Relaxed structures: bilayer TaPd2Te2

The layers stand free in vacuum.

One layer alone (4 Pd, 2 Ta and 4 Te atoms), relaxed in r2SCAN+rVV10:
10
Lattice="3.4091 0 0 0 7.2429 0 0 0 29.16" pbc="T T F"
Te 0.852 4.348 16.22
Te 2.557 0.727 16.344
Pd 2.557 2.959 17.825
Pd 2.557 5.737 17.824
Ta 0.852 0.727 18.613
Ta 0.852 4.348 19.546
Pd 2.557 2.116 20.334
Pd 2.557 6.581 20.334
Te 2.557 4.349 21.815
Te 0.852 0.727 21.938
